Relaxed point defects in MgHg2Se3 (Imm2)

Each is one defect in a periodic cell, named by the atoms that it adds and removes. Nearby atoms may have rearranged, and its site needn't be the most stable one. Unless it was free, the lattice is the bulk crystal's, which may come from another functional.

One interstitial Cu atom (CuHg16Mg8Se24), relaxed in r2SCAN+rVV10 with the lattice free:
49
Lattice="-8.6785 0.015 -6.063 -8.6785 -0.015 6.0629 -0.0001 12.8782 18.1574" pbc="T T T"
Se -15.187 0.04 -1.394
Se -2.154 0.04 -1.394
Se -10.84 0.041 -1.348
Se -6.501 0.041 -1.348
Mg -13.027 0.02 -0.01
Mg -8.671 0.04 0.027
Mg -4.314 0.02 -0.01
Se -12.989 2.071 1.532
Se -4.352 2.071 1.532
Se -8.671 2.156 1.482
Hg -15.166 2.119 3.055
Hg -2.175 2.119 3.055
Hg -10.798 2.179 3.072
Hg -6.543 2.179 3.072
Se -10.839 4.395 4.564
Se -6.502 4.395 4.564
Mg -8.671 0.007 6.043
Hg -13.04 4.194 6.049
Hg -4.302 4.194 6.049
Hg -8.671 4.23 6.084
Se -8.671 2.067 7.591
Se -13.087 6.365 7.659
Se -4.254 6.365 7.659
Se -8.671 6.528 7.792
Mg -10.957 6.41 9.047
Mg -6.384 6.41 9.047
Mg -15.197 6.451 9.108
Mg -2.144 6.451 9.108
Cu -8.671 8.003 9.843
Se -10.895 8.551 10.498
Se -6.446 8.551 10.498
Se -10.841 4.347 10.558
Se -6.5 4.347 10.558
Se -15.153 8.544 10.59
Se -2.189 8.544 10.59
Hg -8.671 4.329 12.09
Hg -13.093 8.55 12.285
Hg -4.249 8.55 12.285
Hg -8.671 8.663 12.365
Se -12.968 10.831 13.595
Se -4.373 10.831 13.595
Se -8.671 10.887 13.674
Se -8.671 6.425 13.773
Hg -15.163 10.814 15.117
Hg -2.178 10.814 15.117
Hg -10.865 10.779 15.235
Hg -6.477 10.779 15.235
Hg -8.671 8.577 18.165
Se -8.671 10.809 19.648

One interstitial He atom (HeHg24Mg12Se36), relaxed in r2SCAN+rVV10 with the lattice free:
73
Lattice="0 0.0058 -12.0788 0 12.8681 6.0332 12.9567 -12.8652 -12.0726" pbc="T T T"
Se 10.798 -8.517 -19.649
Hg 8.641 -4.361 -18.148
Se 8.554 -2.102 -16.705
Se 8.646 -6.442 -16.492
Hg 10.673 -2.108 -15.185
Mg 6.48 -6.429 -15.126
Mg 10.804 -6.415 -15.105
Hg 6.432 -2.133 -15.067
Hg 10.798 2.128 -15.067
Se 10.796 -8.516 -13.628
Se 6.504 -4.355 -13.621
Se 10.836 -4.316 -13.639
Se 6.487 0.012 -13.491
Se 10.785 -0.011 -13.491
Hg 8.642 -8.563 -12.063
Hg 8.696 -4.315 -12.094
Mg 4.33 0.015 -12.11
Mg 8.64 -0.001 -12.1
Hg 4.319 4.308 -12.069
Hg 8.639 4.292 -12.064
Se 4.407 -2.105 -10.665
Se 8.655 -2.094 -10.614
Se 0.002 2.062 -10.59
Se 4.312 2.091 -10.606
Se 8.633 2.079 -10.6
Se 8.643 -6.429 -10.462
Se 4.318 6.442 -10.468
Mg 6.481 -6.432 -9.086
Mg 10.79 -6.44 -9.064
Hg 2.288 -2.111 -9.146
Hg 6.467 2.146 -9.052
Hg 10.8 2.129 -9.058
Mg 2.171 6.431 -9.071
Hg 6.529 -2.136 -9.027
Hg 10.802 -2.116 -9.043
Hg 2.162 2.125 -9.028
Se 6.457 -4.357 -7.582
Se 10.814 -4.348 -7.584
Se 2.163 4.349 -7.577
Se 6.48 4.36 -7.584
Se 2.147 8.523 -7.59
Se 2.176 -0.014 -7.452
Se 6.474 0.009 -7.452
Se 10.798 0.009 -7.436
Mg 4.321 -0.004 -6.061
Mg 8.631 0.012 -6.071
Hg 4.32 8.504 -6.076
Hg 0.002 4.311 -6.022
Hg 4.322 4.289 -6.025
Hg 0.002 8.595 -6
Se 4.306 -2.097 -4.574
Se 0.002 2.076 -4.573
Se 4.328 2.076 -4.56
Se 8.649 2.088 -4.567
Se 0.002 10.795 -4.541
Se 0.002 6.438 -4.423
Se 4.315 6.423 -4.42
Hg 2.159 -2.119 -3.004
Hg 2.161 2.126 -3.018
Hg 6.494 2.143 -3.013
Mg 2.157 6.45 -3.032
Se 2.165 4.35 -1.556
Se 2.125 8.549 -1.567
Se 6.481 4.357 -1.545
He 0.002 10.767 -1.505
Se 2.163 0.006 -1.397
Hg 0.002 4.226 -0.023
Hg 4.265 8.55 -0.021
Mg 0.002 12.853 -0.026
Hg 0.002 8.46 0.091
Se 0.002 10.757 1.484
Se 0.002 6.345 1.64
Mg 0.002 12.845 6.016

One interstitial Li atom (Hg24LiMg12Se36), relaxed in r2SCAN+rVV10 with the lattice free:
73
Lattice="0 0.0059 12.0866 0 -12.8895 6.037 13.0131 12.8865 -12.0803" pbc="T T T"
Se 10.882 8.542 -7.577
Mg 12.981 0.046 -6.021
Hg 8.675 4.319 -6.003
Hg 8.723 8.542 -6.023
Se 12.979 10.794 -4.551
Se 8.672 2.096 -4.54
Se 8.687 6.442 -4.383
Hg 10.786 -2.113 -2.968
Hg 6.542 2.174 -2.95
Hg 10.831 2.165 -2.995
Mg 6.52 6.45 -3.014
Mg 10.853 6.45 -3.009
Se 6.515 4.385 -1.492
Se 10.856 4.368 -1.506
Se 10.807 8.559 -1.545
Se 6.536 0.027 -1.362
Se 10.866 0.023 -1.387
Hg 4.464 -4.423 0.026
Mg 4.387 0.049 0.023
Mg 8.706 0.014 0.005
Hg 8.693 4.322 0.041
Hg 8.645 8.545 0.02
Hg 12.904 8.47 0.032
Se 0.025 -2.098 1.474
Se 4.33 -2.098 1.474
Se 8.678 -2.096 1.464
Se 4.353 2.116 1.522
Se 8.696 2.099 1.503
Se 13.001 2.061 1.537
Se 4.345 -6.494 1.663
Se 8.681 6.445 1.66
Mg 2.178 -6.445 3.037
Hg 6.537 2.168 3.049
Mg 6.515 6.453 3.034
Mg 10.848 6.453 3.029
Hg 2.178 -2.085 3.139
Hg 6.582 -2.11 3.076
Hg 10.815 -2.076 3.051
Hg 10.827 2.177 3.093
Se 2.178 -8.533 4.545
Se 2.178 -4.35 4.521
Se 6.486 -4.345 4.503
Se 6.512 4.371 4.537
Se 10.853 4.388 4.551
Se 6.502 0.026 4.657
Se 10.832 0.03 4.681
Se 2.178 0.057 4.687
Mg 0.005 0 6.05
Mg 4.35 0 6.05
Mg 8.662 0.017 6.048
Hg 0.005 -8.553 6.092
Hg 4.35 -8.553 6.092
Hg 0.018 -4.334 6.076
Hg 4.337 -4.334 6.076
Hg 4.35 4.261 6.084
Se 4.389 -2.093 7.53
Se 8.691 -2.093 7.508
Se 0.002 -10.773 7.559
Se 4.367 2.064 7.58
Se 0.021 -6.433 7.72
Se 4.334 -6.433 7.72
Hg 2.178 -2.095 8.951
Hg 2.177 -10.704 9.083
Mg 2.177 -6.411 9.109
Hg 6.553 -2.073 9.094
Se 6.561 -4.327 10.535
Se 2.177 -8.511 10.588
Se 2.177 -4.298 10.599
Se 2.178 -0.019 10.749
Hg 0.005 -8.629 12.121
Li 2.177 -2.271 12.116
Se 0.01 -6.488 13.749
Hg 2.177 -10.682 15.094

One interstitial C atom (CHg24Mg12Se36), relaxed in r2SCAN+rVV10 with the lattice free:
73
Lattice="-0.0061 0.0446 -12.1364 -0.0731 12.823 6.0212 12.9968 -12.877 -12.0828" pbc="T T T"
Se 12.912 -10.873 -22.632
Se 10.818 -8.439 -19.598
Hg 8.634 -4.262 -18.08
Se 12.927 -10.787 -16.598
Se 8.512 -2.008 -16.619
Se 8.694 -6.375 -16.48
Hg 10.905 -1.844 -15.798
Hg 10.689 -10.519 -15.13
Mg 6.533 -6.41 -15.099
Mg 10.84 -6.346 -15.062
Hg 10.692 2.103 -14.902
Hg 6.409 -2.087 -14.847
Se 10.867 -4.16 -13.747
Se 10.847 -8.426 -13.548
Se 6.468 -4.358 -13.545
Se 10.751 -0.102 -13.507
Se 6.436 0.099 -13.405
Mg 12.961 -12.547 -12.462
Hg 8.774 -4.262 -12.18
Mg 8.648 -0.001 -12.087
Mg 12.89 -0.036 -12.101
Hg 4.272 4.272 -12.138
Hg 8.531 4.326 -12.093
Hg 8.684 -8.552 -11.963
Hg 12.697 -4.607 -11.955
Mg 4.254 -0.051 -12.03
Hg 4.379 -4.08 -11.887
Se 12.927 -2.197 -10.648
Se 8.622 -2.098 -10.602
Se 4.241 2.094 -10.608
Se 8.498 2.113 -10.631
Se 8.638 -6.356 -10.469
Se 4.364 6.407 -10.528
Se 4.023 -2.019 -10.383
Se 12.929 -6.603 -10.306
Hg 6.349 -2.05 -9.257
Mg 2.208 6.357 -9.169
Mg 6.489 -6.403 -9.057
Hg 10.823 -2.036 -9.09
Mg 10.719 -6.444 -9.005
Hg 2.122 1.84 -9.013
Hg 6.353 2.105 -8.999
Se 2.121 4.253 -7.68
Se 2.277 8.461 -7.71
Se 6.589 -4.268 -7.631
Se 10.782 -4.3 -7.566
Se 6.498 4.346 -7.578
Se 10.628 0.088 -7.523
Se 2.098 -0.213 -7.414
Se 6.421 -0.03 -7.445
Hg 0.028 8.022 -6.472
Mg 4.257 -0.03 -6.076
Hg 4.265 4.433 -6.149
Mg 8.541 0.011 -6.038
Hg 0.056 4.25 -6.025
Hg 4.672 -4.207 -5.87
Se 0.724 10.882 -5.636
Se 4.364 2.142 -4.695
Se 8.64 2.06 -4.498
Se 4.382 -2.03 -4.447
Se 0.02 6.435 -4.391
Se 4.259 6.452 -4.424
C -0.028 10.756 -4.016
Hg 2.24 2.243 -3.198
Hg 6.42 2.078 -3.026
Mg 2.171 6.411 -2.946
Hg 1.231 9.974 -2.553
Se 6.427 4.319 -1.561
Se 2.262 0.12 -1.532
Se 2.091 4.286 -1.511
Se 2.198 8.2 -1.103
Hg -0.015 4.138 0.132
Hg 2.037 10.699 3.011

One interstitial H atom (HHg24Mg12Se36), relaxed in r2SCAN+rVV10 with the lattice free:
73
Lattice="0 0.0005 12.1069 0 -12.9033 6.0529 13.0146 12.9031 -12.1064" pbc="T T T"
Se 10.846 8.524 -7.573
Hg 8.664 4.287 -6.034
Hg 8.65 8.55 -6.037
Se 8.663 2.079 -4.552
Se 8.656 6.424 -4.425
Hg 6.506 2.135 -2.981
Hg 10.821 2.178 -3.012
Mg 6.513 6.451 -3.018
Mg 10.805 6.472 -3.049
Hg 10.609 -2.133 -2.87
Se 10.786 8.574 -1.552
Se 6.517 4.36 -1.526
Se 10.851 4.387 -1.526
Se 6.508 0.004 -1.374
Se 10.834 0.048 -1.37
Hg 4.387 -4.407 0.048
Mg 4.337 -0.002 -0.001
Mg 8.669 0.003 0.016
Hg 4.353 4.287 0.02
Hg 8.681 4.269 0.015
Hg 8.631 8.497 0.049
Se 4.375 -2.117 1.459
Se 8.68 -2.111 1.472
Se 4.355 2.08 1.501
Se 8.678 2.083 1.519
Se 4.349 -6.507 1.657
Se 8.669 6.397 1.657
Se 0.001 -1.796 1.769
Mg 2.195 -6.459 3.03
Hg 6.537 -2.103 3.038
Hg 10.851 -2.075 3.006
Hg 2.197 2.179 3.042
Mg 10.822 6.444 3.031
Hg 6.511 2.135 3.072
Hg 10.832 2.165 3.078
Hg 2.408 -2.132 3.183
Se 2.167 -8.531 4.549
Se 2.171 -4.379 4.534
Se 6.511 -4.344 4.499
Se 6.501 4.36 4.527
Se 10.851 4.372 4.55
Se 2.184 0.048 4.683
Se 6.51 0.004 4.679
Se 10.846 0.013 4.677
Mg 0.001 -12.804 6.019
Mg 0.001 -0.027 6.04
Hg 0.001 -8.553 6.106
Hg 4.368 -4.353 6.069
Hg 0.001 -4.341 6.086
Mg 4.348 0.003 6.069
Mg 8.68 -0.002 6.053
Hg 4.337 4.27 6.069
Se 0.001 -2.108 7.531
Se 4.337 -2.11 7.525
Se 8.643 -2.117 7.512
Se 0.001 -10.774 7.577
Se 4.339 2.083 7.573
Se 4.362 -6.479 7.681
Se 0.001 -6.44 7.735
Mg 6.505 -6.452 9.089
Mg 2.213 -6.431 9.057
Hg 2.166 -2.075 9.06
Hg 6.48 -2.103 9.092
Hg 2.185 2.165 9.131
Se 2.167 -8.516 10.581
Se 2.232 -4.329 10.554
Se 6.507 -4.344 10.552
Se 2.171 0.013 10.731
Hg 0.001 -5.02 11.708
Hg 0.001 -8.749 12.117
H 0.001 -2.994 13.017
Se 0.001 -10.88 13.645
Se 0.001 -6.585 13.798

One interstitial Cl atom (ClHg24Mg12Se36), relaxed in r2SCAN+rVV10 with the lattice free:
73
Lattice="0.0407 0.027 11.9548 -0.0484 -12.9561 5.9491 13.1605 13.0115 -11.8835" pbc="T T T"
Mg 13.128 12.946 -11.81
Se 13.023 10.744 -10.458
Hg 10.91 10.78 -8.8
Se 11.011 8.523 -7.401
Hg 8.874 4.376 -5.978
Hg 8.853 8.601 -5.856
Se 13.169 11.096 -4.592
Se 8.549 2.111 -4.542
Se 12.667 2.155 -4.506
Se 8.822 6.445 -4.294
Hg 11.042 10.858 -3.012
Hg 6.414 2.06 -2.906
Mg 6.641 6.497 -2.943
Mg 10.985 6.457 -2.924
Hg 10.471 2.033 -2.803
Se 10.979 4.331 -1.491
Se 6.7 4.358 -1.535
Se 10.97 8.605 -1.527
Se 10.866 -0.044 -1.255
Se 6.505 -0.007 -1.247
Hg 13.1 8.505 0.021
Mg 4.288 0.015 0.094
Mg 8.691 0.013 0.107
Hg 13.086 4.283 0.107
Hg 8.828 4.418 0.085
Hg 8.881 8.654 0.114
Se 4.674 2.214 1.394
Se 8.727 -2.119 1.523
Se 8.877 2.146 1.517
Se 4.408 -2.089 1.559
Se 4.385 -6.375 1.702
Se 8.86 6.506 1.722
Hg 2.109 -2.68 2.631
Se 1.005 0.919 2.929
Mg 2.186 -6.573 3.026
Hg 11.081 2.037 3.017
Mg 6.642 6.501 3.022
Hg 6.605 -2.219 3.119
Hg 6.768 2.122 3.102
Mg 11.045 6.425 3.093
Se 2.246 -8.663 4.508
Se 2.215 -4.475 4.534
Se 11.129 4.287 4.54
Se 6.681 4.394 4.495
Se 6.607 -4.416 4.566
Se 10.979 -0.054 4.657
Se 6.61 -0.025 4.655
Cl 2.535 -0.583 5.022
Mg 0.214 0.141 5.512
Hg 4.508 -8.402 5.908
Hg 0.098 -8.424 6.022
Hg 0 -4.232 6.046
Hg 4.408 -4.175 6.047
Mg 8.798 -0.002 6.008
Hg 4.634 4.492 6.147
Mg 4.553 -0.051 6.172
Se 4.356 2.159 7.444
Se 8.768 -2.08 7.521
Se 4.41 -6.397 7.624
Se 0.05 -6.383 7.679
Se 4.458 -2.106 7.671
Hg 2.072 -2.061 8.922
Hg 2.808 -10.136 9.01
Mg 2.255 -6.33 9.008
Hg 2.198 2.102 9.03
Hg 6.673 -2.156 9.162
Se 6.639 -4.415 10.533
Se 2.188 -4.246 10.477
Se 2.261 -8.298 10.654
Se 2.177 0.007 10.666
Hg 4.403 -4.244 11.936
Se 0.079 -10.99 13.31
Se 0.051 -6.564 13.588

One interstitial N atom (Hg24Mg12NSe36, net moment 1 μB), relaxed in r2SCAN+rVV10 with the lattice free:
73
Lattice="0.0234 0 -12.1604 -0.0117 12.8649 6.0802 12.8878 12.8649 12.1357" pbc="T T T"
Mg 0.031 0.024 -12.137
Hg 2.165 2.167 -9.046
Se 2.2 4.337 -7.539
Hg 0.047 4.267 -6
Hg 0.047 8.611 -6
Hg 4.402 8.569 -6.039
Se 4.38 10.818 -4.612
Se 4.32 6.439 -4.438
Mg 2.141 6.439 -3.078
Hg 2.219 10.845 -3.104
Mg 6.442 6.439 -3.01
Hg 6.501 10.722 -2.995
Se 2.311 4.303 -1.662
Se 2.311 8.576 -1.661
Se 6.446 8.521 -1.51
Se 2.157 12.876 -1.381
Se 6.47 12.862 -1.408
Hg 0.148 4.035 -0.264
Hg 0.148 8.843 -0.264
Mg 4.325 12.836 -0.012
Mg 0.007 12.855 0.023
Mg 8.62 12.893 -0.019
Hg 4.39 17.174 0.042
Hg 4.335 4.325 0.11
Hg 4.335 8.553 0.11
Se 4.29 10.785 1.537
Se 8.534 10.816 1.48
Se 4.369 14.926 1.468
Se 8.604 14.988 1.468
Se 12.901 14.982 1.5
Se 4.125 6.439 1.709
Se 8.66 19.304 1.801
N -0.003 6.439 2.632
Mg 6.337 6.439 3.046
Hg 10.671 10.812 3.016
Hg 2.207 14.898 2.977
Hg 2.142 10.711 3.115
Hg 6.43 10.709 3.13
Hg 6.489 15.021 3.085
Hg 10.707 15.046 3.067
Mg 1.936 6.439 3.155
Mg 10.942 19.304 3.183
Se 2.177 8.541 4.621
Se 6.52 8.495 4.574
Se 6.434 17.222 4.57
Se 10.746 17.184 4.617
Se 10.746 21.424 4.617
Se 2.145 12.868 4.7
Se 6.458 12.882 4.672
Se 10.762 12.895 4.67
Mg 4.314 12.907 6.068
Mg 8.609 12.85 6.062
Hg 8.588 17.18 6.141
Hg 8.588 21.428 6.141
Se 8.593 10.756 7.549
Se 8.522 14.927 7.561
Se 12.878 14.916 7.6
Se 4.278 14.958 7.617
Se 12.878 23.692 7.6
Se 8.502 19.304 7.743
Se 12.861 19.304 7.707
Hg 10.696 10.698 9.147
Hg 10.66 14.931 9.096
Mg 10.696 19.304 9.082
Hg 6.419 15.034 9.211
Se 10.716 17.179 10.535
Se 10.716 21.429 10.535
Se 6.508 17.248 10.654
Se 10.751 12.848 10.75
Hg 8.703 17.291 12.257
Hg 8.703 21.318 12.257
Se 12.336 19.304 13.033
Se 12.878 23.626 13.661

One interstitial Fe atom (FeHg24Mg12Se36, net moment 2.5 μB), relaxed in r2SCAN+rVV10 with the lattice free:
73
Lattice="0 0.071 12.0987 0 -12.9226 5.9741 12.9379 12.8871 -12.0235" pbc="T T T"
Hg 10.84 10.724 -9.001
Se 10.762 8.494 -7.558
Hg 12.894 4.239 -5.974
Hg 8.633 8.576 -5.956
Hg 8.557 4.269 -5.945
Se 8.618 2.003 -4.556
Se 8.615 6.416 -4.382
Hg 10.769 2.082 -2.991
Mg 6.469 6.431 -2.987
Mg 10.796 6.433 -3.029
Hg 10.824 10.776 -2.997
Hg 6.576 2.126 -2.84
Se 10.786 4.322 -1.555
Se 6.522 4.367 -1.457
Se 10.746 8.527 -1.537
Se 6.467 -0.097 -1.378
Se 10.811 -0.063 -1.398
Mg 4.289 -0.09 -0.019
Mg 8.642 -0.062 -0.015
Hg 12.885 8.47 -0.02
Hg 12.892 4.247 0.052
Hg 4.358 4.274 0.075
Hg 8.696 4.305 0.104
Hg 8.62 8.612 0.093
Mg 12.844 0.055 0.161
Se 0.057 -2.235 1.422
Se 4.258 -2.235 1.422
Se 8.61 -2.135 1.487
Se 4.311 2.013 1.499
Se 8.634 2.038 1.493
Se 4.318 -6.554 1.586
Se 12.847 2.135 1.643
Se 12.935 6.404 1.662
Se 8.638 6.451 1.667
Fe 2.157 -3.186 2.124
Mg 2.157 -6.614 2.973
Hg 6.413 -2.163 3.022
Mg 6.457 6.468 3.02
Hg 6.484 2.117 3.058
Mg 10.784 6.467 3.062
Hg 10.677 2.162 3.209
Hg 2.157 -1.22 3.58
Se 2.157 -4.375 4.245
Se 2.157 -8.619 4.535
Se 6.491 -4.393 4.465
Se 6.467 4.357 4.494
Se 10.731 4.402 4.593
Se 10.786 -0.061 4.671
Se 6.442 -0.027 4.651
Se 2.157 0.722 5.119
Hg 0.05 -4.365 5.909
Hg 4.265 -4.365 5.909
Mg 8.611 -0.027 6.035
Hg 4.361 4.282 6.102
Mg 4.408 0.091 6.21
Se 0.004 -10.91 7.473
Se 0.028 -2.141 7.452
Se 4.287 -2.141 7.452
Se 8.643 -2.1 7.536
Se 0.012 -6.461 7.596
Se 4.303 -6.461 7.596
Se 4.406 2.17 7.693
Hg 2.157 -10.396 8.91
Mg 2.157 -6.36 8.989
Hg 6.428 -2.111 9.027
Hg 2.157 -2.062 9.051
Se 6.507 -4.36 10.486
Se 2.157 -4.302 10.509
Se 2.157 -8.38 10.569
Se 2.157 0.04 10.671
Hg 4.367 -4.417 12.003
Mg 0.026 -0.019 12.079
Hg 2.157 -10.699 15.073
